Relaxed structures: Ibam SiS2(100) on P3221 SiO2(10-10)

1 cell of SiS2(100) on 2 of SiO2(10-10), with [001] along [0001]; the film is strained by +2.7% and −2.6% in the plane and −0.6% along its normal. The learned potential PET-MAD placed the film on the substrate, for up to three pairs of terminations. DFT then relaxed up to 6 Å on each side of the interface, with the rest of the substrate held and the rest of the film rigid, and the same atoms of each slab alone.

The interface (60 O, 28 S and 44 Si atoms), relaxed in r2SCAN+rVV10:
132
Lattice="0 5.3827 0 -9.748 0 0 0 0 53.76" pbc="T T F"
O -8.764 3.945 6.809
O -3.89 3.945 6.809
O -6.995 0.761 7.048
O -2.122 0.761 7.048
Si -8.28 5.165 7.598
Si -3.406 5.165 7.598
Si -5.91 1.584 7.816
Si -1.036 1.584 7.816
O -9.342 1.032 7.905
O -4.468 1.032 7.905
O -6.19 2.802 8.761
O -1.316 2.802 8.761
O -7.778 4.863 9.163
O -2.904 4.863 9.163
Si -7.112 3.586 9.858
Si -2.238 3.586 9.858
O -8.122 2.469 10.433
O -3.248 2.469 10.433
O -6.176 4.16 11.044
O -1.302 4.16 11.044
O -5.216 1.18 11.567
O -0.342 1.18 11.567
Si -8.619 1.802 11.812
Si -3.745 1.802 11.812
Si -6.179 0 12.113
Si -1.305 0 12.113
O -7.656 0.604 12.339
O -2.782 0.604 12.339
O -8.641 2.984 12.907
O -3.767 2.984 12.907
O -5.636 4.779 13.505
O -0.762 4.779 13.505
Si -9.575 3.588 14.074
Si -4.701 3.588 14.074
O -5.636 2.398 14.642
O -0.762 2.398 14.642
O -8.641 4.193 15.24
O -3.767 4.193 15.24
O -7.656 1.19 15.808
O -2.782 1.19 15.808
Si -6.179 1.794 16.034
Si -1.305 1.794 16.034
Si -8.616 0 16.334
Si -3.742 0 16.334
O -5.219 0.604 16.56
O -0.345 0.604 16.56
O -6.204 2.984 17.128
O -1.33 2.984 17.128
O -8.073 4.779 17.726
O -3.199 4.779 17.726
Si -7.138 3.588 18.295
Si -2.264 3.588 18.295
O -8.073 2.398 18.863
O -3.199 2.398 18.863
O -6.204 4.193 19.461
O -1.33 4.193 19.461
O -5.219 1.19 20.029
O -0.345 1.19 20.029
Si -8.616 1.794 20.255
Si -3.742 1.794 20.255
Si -6.179 0 20.555
Si -1.305 0 20.555
O -7.656 0.604 20.781
O -2.782 0.604 20.781
O -8.641 2.984 21.349
O -3.767 2.984 21.349
O -5.646 4.776 21.95
O -0.773 4.768 21.948
Si -9.572 3.59 22.518
Si -4.658 3.632 22.523
O -0.727 2.375 23.097
O -5.542 2.45 23.185
O -3.685 4.308 23.609
O -8.632 4.232 23.665
O -7.596 1.227 24.255
O -2.724 1.227 24.428
Si -6.121 1.809 24.539
Si -1.232 1.844 24.54
Si -8.56 0.028 24.764
Si -3.692 5.379 24.825
O -5.204 0.563 25.04
O -0.259 0.663 25.069
O -1.23 3.14 25.516
O -6.144 2.945 25.69
O -7.938 4.795 26.131
O -3.295 4.589 26.163
Si -2.325 3.415 26.705
Si -6.636 4.055 26.734
O -2.712 2.22 27.577
S -8.739 2.083 27.996
O -6.062 4.375 28.093
S -1.357 4.716 28.401
Si -9.703 0.726 29.29
Si -0.019 3.36 29.359
S -8.492 4.73 30.325
S -1.003 1.991 30.613
S -6.006 1.899 30.685
S -3.747 4.59 30.792
Si -4.926 0.551 31.92
Si -4.923 3.243 31.918
S -3.806 1.897 33.129
S -6.103 4.586 33.075
S -8.555 1.884 33.534
S -1.114 4.576 33.534
Si -9.709 0.539 34.703
Si -9.708 3.229 34.702
S -1.111 1.885 35.874
S -8.559 4.576 35.874
S -5.988 1.885 36.307
S -3.681 4.575 36.306
Si -4.835 0.538 37.475
Si -4.835 3.231 37.476
S -3.685 1.885 38.647
S -5.985 4.576 38.646
S -8.555 1.884 39.079
S -1.114 4.576 39.079
Si -9.709 0.539 40.248
Si -9.708 3.229 40.248
S -1.111 1.885 41.419
S -8.559 4.576 41.419
S -5.988 1.888 41.795
S -3.684 4.58 41.789
Si -4.833 0.542 42.961
Si -4.835 3.235 42.961
S -3.693 1.89 44.141
S -5.972 4.58 44.145
S -8.55 1.893 44.605
S -1.135 4.584 44.617
Si -9.711 0.548 45.766
Si -9.71 3.238 45.767
S -1.111 1.893 46.941
S -8.551 4.584 46.929

The strained slab of Ibam SiS2(100) alone (28 S and 14 Si atoms), relaxed in r2SCAN+rVV10:
42
Lattice="0 5.3827 0 -9.748 0 0 0 0 32" pbc="T T F"
S -1.124 4.563 6.544
S -8.573 1.872 6.55
Si -9.726 0.526 7.715
Si -9.726 3.217 7.715
S -1.148 1.872 8.871
S -8.563 4.563 8.878
S -5.993 1.869 9.333
S -3.713 4.56 9.334
Si -4.854 0.523 10.515
Si -4.853 3.214 10.515
S -3.701 1.868 11.688
S -6.007 4.56 11.687
S -8.574 1.863 12.056
S -1.133 4.555 12.056
Si -9.728 0.518 13.225
Si -9.728 3.209 13.224
S -1.131 1.864 14.396
S -8.579 4.555 14.396
S -6.007 1.864 14.829
S -3.7 4.554 14.828
Si -4.854 0.517 15.997
Si -4.854 3.21 15.998
S -3.705 1.864 17.169
S -6.005 4.555 17.168
S -8.574 1.863 17.601
S -1.133 4.555 17.601
Si -9.728 0.518 18.77
Si -9.728 3.209 18.77
S -1.131 1.864 19.941
S -8.579 4.555 19.941
S -6.008 1.867 20.317
S -3.703 4.559 20.311
Si -4.853 0.521 21.483
Si -4.854 3.214 21.483
S -3.712 1.869 22.663
S -5.992 4.559 22.667
S -8.57 1.872 23.127
S -1.154 4.563 23.138
Si -9.73 0.527 24.288
Si -9.73 3.217 24.289
S -1.13 1.872 25.463
S -8.571 4.564 25.451

The interface (60 O, 28 S and 44 Si atoms), relaxed in r2SCAN+rVV10:
132
Lattice="0 5.3827 0 -9.748 0 0 0 0 56" pbc="T T F"
O -5.275 4.505 7.13
O -0.401 4.505 7.13
Si -4.905 3.753 8.381
Si -0.031 3.753 8.381
O -5.613 2.419 8.923
O -0.739 2.419 8.923
O -8.673 4.196 9.477
O -3.799 4.196 9.477
O -7.62 1.178 10.067
O -2.746 1.178 10.067
Si -6.153 1.794 10.313
Si -1.279 1.794 10.313
Si -8.588 5.38 10.589
Si -3.714 5.38 10.589
O -5.193 0.599 10.819
O -0.319 0.599 10.819
O -6.186 2.972 11.415
O -1.312 2.972 11.415
O -8.052 4.76 11.972
O -3.178 4.76 11.972
Si -7.129 3.579 12.575
Si -2.255 3.579 12.575
O -8.072 2.396 13.14
O -3.198 2.396 13.14
O -6.204 4.193 13.74
O -1.33 4.193 13.74
O -5.219 1.19 14.309
O -0.345 1.19 14.309
Si -8.616 1.794 14.534
Si -3.742 1.794 14.534
Si -6.179 0 14.835
Si -1.305 0 14.835
O -7.656 0.604 15.06
O -2.782 0.604 15.06
O -8.641 2.984 15.629
O -3.767 2.984 15.629
O -5.636 4.779 16.227
O -0.762 4.779 16.227
Si -9.575 3.588 16.795
Si -4.701 3.588 16.795
O -5.636 2.398 17.363
O -0.762 2.398 17.363
O -8.641 4.193 17.961
O -3.767 4.193 17.961
O -7.656 1.19 18.53
O -2.782 1.19 18.53
Si -6.179 1.794 18.756
Si -1.305 1.794 18.756
Si -8.616 0 19.056
Si -3.742 0 19.056
O -5.219 0.604 19.282
O -0.345 0.604 19.282
O -6.204 2.984 19.85
O -1.33 2.984 19.85
O -8.073 4.779 20.448
O -3.199 4.779 20.448
Si -7.138 3.588 21.016
Si -2.264 3.588 21.016
O -8.073 2.398 21.584
O -3.199 2.398 21.584
O -6.204 4.193 22.182
O -1.33 4.193 22.182
O -5.219 1.19 22.751
O -0.345 1.19 22.751
Si -8.616 1.794 22.977
Si -3.742 1.794 22.977
Si -1.315 0.003 23.269
Si -6.173 5.381 23.284
O -7.657 0.605 23.514
O -2.788 0.598 23.494
O -8.652 2.988 24.061
O -3.744 2.991 24.078
O -5.625 4.767 24.665
O -0.784 4.761 24.664
Si -9.648 3.525 25.2
Si -4.734 3.544 25.24
O -5.644 2.307 25.708
O -0.746 2.311 25.794
O -8.712 4.14 26.388
O -3.898 4.117 26.516
O -2.666 0.991 26.775
O -7.492 1.053 26.935
Si -8.716 0.146 27.108
Si -6.16 2.007 27.244
Si -1.384 1.888 27.262
Si -3.783 0.055 27.413
O -0.27 0.699 27.761
O -5.119 0.821 27.787
O -6.442 3.241 28.126
O -1.645 2.966 28.33
S -2.686 5.086 29.418
S -4.93 2.419 30.258
Si -3.44 1.109 30.926
Si -3.425 3.692 30.923
S -1.909 2.4 31.632
S -4.072 5.088 32.376
S -7.287 2.414 32.738
S -9.566 5.106 32.704
Si -8.44 1.072 33.899
Si -8.44 3.757 33.898
S -9.605 2.415 35.065
S -7.28 5.106 35.062
S -4.607 2.417 35.488
S -2.3 5.108 35.488
Si -3.453 1.071 36.656
Si -3.454 3.763 36.657
S -2.304 2.417 37.828
S -4.604 5.109 37.828
S -7.174 2.417 38.261
S -9.481 5.109 38.261
Si -8.328 1.072 39.43
Si -8.327 3.762 39.429
S -9.478 2.418 40.6
S -7.178 5.109 40.601
S -4.607 2.417 41.034
S -2.3 5.108 41.033
Si -3.453 1.071 42.202
Si -3.454 3.763 42.203
S -2.304 2.417 43.374
S -4.604 5.109 43.373
S -7.177 2.421 43.744
S -9.481 5.112 43.749
Si -8.328 1.076 44.915
Si -8.326 3.766 44.916
S -9.465 2.421 46.099
S -7.186 5.114 46.095
S -4.628 2.425 46.571
S -2.295 5.117 46.559
Si -3.455 1.079 47.721
Si -3.456 3.772 47.72
S -2.296 2.426 48.883
S -4.604 5.117 48.896
